Relaxed point defects in ZrHfO4 (I-4m2)

Each is one defect in a periodic cell, named by the atoms that it adds and removes. Nearby atoms may have rearranged, and its site needn't be the most stable one. Unless it was free, the lattice is the bulk crystal's, which may come from another functional.

One O vacancy (Hf9O35Zr9), loosely relaxed in r2SCAN:
53
Lattice="-6.0043 -6.0043 -5.311 -6.0043 6.0043 -5.311 6.0043 -6.0043 -5.311" pbc="T T T"
O -6.004 -5.968 -13.793
Hf -6.005 -4.004 -13.283
O -4.007 -7.981 -12.791
O -4.001 -4.005 -12.784
O -1.998 -8.046 -11.157
O -1.996 -4.004 -11.153
O -6.004 -4.002 -11.137
Zr -4.001 -4.004 -10.623
Zr 0 -4.005 -10.612
O -3.996 -6.01 -10.091
O 0.001 -6.021 -10.075
O -8.012 -2 -10.092
O -3.997 -1.999 -10.09
O 0 -1.99 -10.076
O 0 -8.042 -8.482
O -3.964 -4.004 -8.46
O -7.994 -0.004 -8.45
O -4.016 -0.005 -8.451
O -0.001 -4.004 -8.446
Hf -3.997 -5.999 -7.969
Hf 0.001 -6.022 -7.98
Hf -8.011 -2.008 -7.97
Hf -3.998 -2.008 -7.967
Hf -0.001 -1.984 -7.982
Hf -8.002 2 -7.964
Hf -4.007 2 -7.964
O -6.004 -5.96 -7.487
O -1.996 -6.036 -7.48
O 1.997 -6.036 -7.479
O -6.005 -2.054 -7.487
O -1.997 -1.977 -7.48
O -6.004 1.997 -7.47
O -2.004 2 -7.472
O -4.006 -5.961 -5.846
O 0 -6.009 -5.847
O 4.006 -5.96 -5.845
O -4.007 -2.042 -5.845
O -0.001 -1.995 -5.849
O -4.009 2.001 -5.841
Zr -6.003 -5.977 -5.319
Zr -1.998 -6.002 -5.31
Zr 1.998 -6.002 -5.31
Zr -6.004 -2.034 -5.321
Zr -1.999 -2.007 -5.309
Zr 1.998 -2.007 -5.31
Zr -2.003 2 -5.313
O -1.98 -4.005 -4.774
O 1.978 -4.004 -4.774
O -2.008 -0.005 -4.78
O -2.04 2.001 -3.15
O -1.988 -2 -3.139
O 1.989 -2 -3.139
Hf -2.007 0.005 -2.658

One O vacancy (Hf20O79Zr20, charge +2), relaxed in r2SCAN:
119
Lattice="-12.0086 -4.0029 0 -4.0029 12.0086 0 -8.0057 4.0029 -10.622" pbc="T T T"
Zr -16.023 4.003 -10.619
Zr -16.012 8.006 -10.613
Zr -16.001 12.009 -10.62
O -16.008 2.006 -10.087
O -20.027 6.004 -10.097
O -16.022 6 -10.088
O -12.012 5.98 -10.097
O -20.011 10.031 -10.096
O -16.001 10.011 -10.088
O -11.996 10.006 -10.097
O -16.015 14.005 -10.087
O -20.015 1.822 -9.865
O -12.008 14.188 -9.865
O -16.004 0.019 -8.474
O -16.06 3.999 -8.451
O -12.015 3.983 -8.474
O -16.012 8.006 -8.458
O -11.955 7.954 -8.467
O -20.069 8.056 -8.466
O -15.962 12.012 -8.451
O -8.008 8.095 -8.431
O -12.005 11.918 -8.431
Hf -16.013 2.005 -7.969
Hf -12.006 1.997 -7.969
Hf -11.999 5.948 -7.972
Hf -16.012 6.006 -7.974
Hf -16.01 10.005 -7.974
Hf -20.023 10.062 -7.972
Hf -20.018 6.118 -7.945
Hf -8.001 6.27 -7.862
Hf -12.004 9.893 -7.945
Hf -12.013 13.744 -7.861
O -18.051 1.898 -7.474
O -14.01 2 -7.483
O -9.968 2.104 -7.473
O -9.957 5.878 -7.48
O -18.02 6.038 -7.483
O -13.998 5.98 -7.494
O -18.024 10.03 -7.494
O -14.003 9.972 -7.483
O -10.007 10.006 -7.472
O -10.056 14.135 -7.479
O -16.015 2.017 -5.856
O -12.004 1.987 -5.856
O -16.005 6.008 -5.859
O -11.993 6.001 -5.864
O -20.029 10.009 -5.864
O -16.017 10.005 -5.859
O -8.009 1.891 -5.793
O -8.001 6.115 -5.794
O -12.008 9.991 -5.85
O -8.005 10.024 -5.849
Zr -14.01 2.001 -5.316
Zr -10.028 2.005 -5.274
Zr -5.991 2.013 -5.277
Zr -18.002 6.004 -5.321
Zr -14.008 5.994 -5.332
Zr -10.019 5.991 -5.278
Zr -5.982 6 -5.274
Zr -18.014 10.017 -5.332
Zr -14.02 10.007 -5.321
Zr -10.007 10.007 -5.299
O -14.019 0.004 -4.774
O -10.03 -0.004 -4.768
O -14 3.998 -4.774
O -9.967 3.997 -4.754
O -6.042 4.008 -4.754
O -18.034 8.012 -4.799
O -13.987 7.999 -4.799
O -10.008 8.002 -4.774
O -5.982 8.009 -4.768
O -10.005 12.011 -4.773
O -14.013 -1.999 -3.165
O -14.007 6.001 -3.165
O -14.016 9.998 -3.158
O -5.999 10.016 -3.158
O -14.011 2.001 -3.141
O -10.041 1.994 -3.129
O -5.995 2.005 -3.138
O -10.016 5.999 -3.138
O -5.972 6.011 -3.129
O -10.009 10.007 -3.146
Hf -14.017 -0.004 -2.664
Hf -10.015 -0.018 -2.656
Hf -6.032 -0.003 -2.658
Hf -14.004 4.006 -2.664
Hf -13.951 7.998 -2.701
Hf -9.98 8.008 -2.658
Hf -5.997 8.023 -2.656
Hf -6.064 12.015 -2.701
Hf -10 3.999 -2.635
Hf -6.012 4.006 -2.635
O -8.029 0.009 -2.159
O -12.015 4.005 -2.155
O -8.006 4.001 -2.154
O -3.997 3.999 -2.156
O -16.012 8.005 -2.216
O -11.985 8.008 -2.186
O -7.983 7.995 -2.159
O -8.03 12.004 -2.186
O -12.017 -0.013 -2.132
O -16.004 4.014 -2.132
O -2.011 -0.002 -0.584
O -14.001 8.008 -0.584
O -10.036 -0.067 -0.519
O -6.018 -0.011 -0.543
O -1.985 3.937 -0.522
O -10.012 4.011 -0.525
O -6 3.996 -0.525
O -14.026 4.069 -0.522
O -9.995 8.018 -0.543
O -5.976 8.073 -0.519
Zr -16.012 8.005 -0.187
Zr -12.013 0.026 0
Zr -4.022 -0.019 -0.019
Zr -12.012 4.039 -0.013
Zr -4.001 3.966 -0.014
Zr -11.99 8.024 -0.019
Zr -3.998 7.979 -0.001

One O vacancy (Hf20O79Zr20, charge +1, atomic moments summing to 0.4 μB), loosely relaxed in r2SCAN:
119
Lattice="-12.0086 -4.0029 0 -4.0029 12.0086 0 -8.0057 4.0029 -10.622" pbc="T T T"
O -16.01 2.001 -10.093
O -20.02 5.992 -10.094
O -16.016 6.002 -10.093
O -12.01 6.001 -10.096
O -20.013 10.011 -10.096
O -16.006 10.01 -10.093
O -12.003 10.021 -10.094
O -16.014 14.011 -10.094
O -20.016 1.929 -10.004
O -12.008 14.083 -10.004
O -15.998 0.005 -8.473
O -16.032 3.999 -8.462
O -12.021 3.998 -8.473
O -20.035 8.02 -8.465
O -16.012 8.006 -8.463
O -11.987 7.991 -8.466
O -15.99 12.012 -8.462
O -8.006 8.027 -8.447
O -12.007 11.988 -8.448
Hf -16.008 2.001 -7.975
Hf -12.011 2.002 -7.975
Hf -20.014 6.049 -7.966
Hf -16.011 6.005 -7.977
Hf -12.01 5.983 -7.976
Hf -20.013 10.028 -7.976
Hf -16.012 10.007 -7.977
Hf -12.008 9.963 -7.966
Hf -8.004 6.123 -7.929
Hf -12.01 13.892 -7.93
O -18.026 1.937 -7.486
O -14.01 2 -7.485
O -9.994 2.063 -7.486
O -9.991 5.937 -7.489
O -18.015 6.014 -7.486
O -14.006 5.995 -7.49
O -18.016 10.017 -7.49
O -14.007 9.996 -7.487
O -10.007 10.006 -7.482
O -10.022 14.078 -7.489
O -16.015 2.01 -5.858
O -12.005 1.994 -5.858
O -16.009 6.005 -5.859
O -12 6.005 -5.862
O -20.022 10.007 -5.862
O -16.013 10.008 -5.859
O -12.007 10.002 -5.858
O -8.007 10.014 -5.857
O -8.007 1.967 -5.837
O -8.004 6.04 -5.837
Zr -14.01 2.001 -5.32
Zr -10.014 2.003 -5.301
Zr -5.999 2.007 -5.303
Zr -18.009 6.005 -5.321
Zr -14.008 6.002 -5.327
Zr -10.012 5.998 -5.303
Zr -5.997 6.002 -5.302
Zr -18.014 10.01 -5.327
Zr -14.013 10.006 -5.322
Zr -10.007 10.007 -5.311
O -14.015 0.001 -4.782
O -10.015 -0.003 -4.78
O -14.004 4.001 -4.782
O -9.998 4 -4.772
O -6.013 4.005 -4.772
O -18.022 8.008 -4.792
O -14 8.003 -4.792
O -10.005 8.004 -4.781
O -5.997 8.008 -4.78
O -10.008 12.01 -4.781
O -14.011 -2 -3.161
O -14.011 2.002 -3.152
O -6.002 2.004 -3.15
O -14.009 6.003 -3.161
O -14.013 10.007 -3.158
O -10.009 10.007 -3.153
O -6.002 10.007 -3.158
O -10.021 2.001 -3.146
O -10.01 6.002 -3.15
O -5.991 6.004 -3.147
Hf -14.013 -0.001 -2.666
Hf -10.012 -0.002 -2.663
Hf -6.016 0.001 -2.663
Hf -14.007 4.004 -2.666
Hf -10.006 4.002 -2.652
Hf -6.005 4.003 -2.652
Hf -13.984 8.005 -2.684
Hf -9.996 8.005 -2.663
Hf -6 8.008 -2.663
Hf -6.031 12.009 -2.684
O -12.013 -0.011 -2.156
O -8.017 0.003 -2.17
O -16.007 4.013 -2.156
O -12.013 4.002 -2.165
O -8.006 4.001 -2.165
O -3.998 4.002 -2.165
O -16.012 8.005 -2.188
O -12 8.006 -2.18
O -7.995 8.002 -2.17
O -8.015 12.006 -2.18
O -2.007 0.001 -0.563
O -14.005 8.008 -0.563
O -10.017 -0.031 -0.536
O -6.01 -0.002 -0.546
O -14.016 4.033 -0.536
O -10.009 4.004 -0.537
O -6.002 4.004 -0.536
O -1.996 3.976 -0.536
O -10.002 8.009 -0.546
O -5.995 8.038 -0.536
Zr -16.012 8.007 -0.1
Zr -12.009 -0.007 -0.007
Zr -8.008 -0.001 -0.006
Zr -4.015 -0.003 -0.015
Zr -12.008 4.009 -0.011
Zr -8.006 4.003 0
Zr -4.004 3.998 -0.011
Zr -11.997 8.009 -0.015
Zr -8.003 8.007 -0.006
Zr -4.002 8.014 -0.007
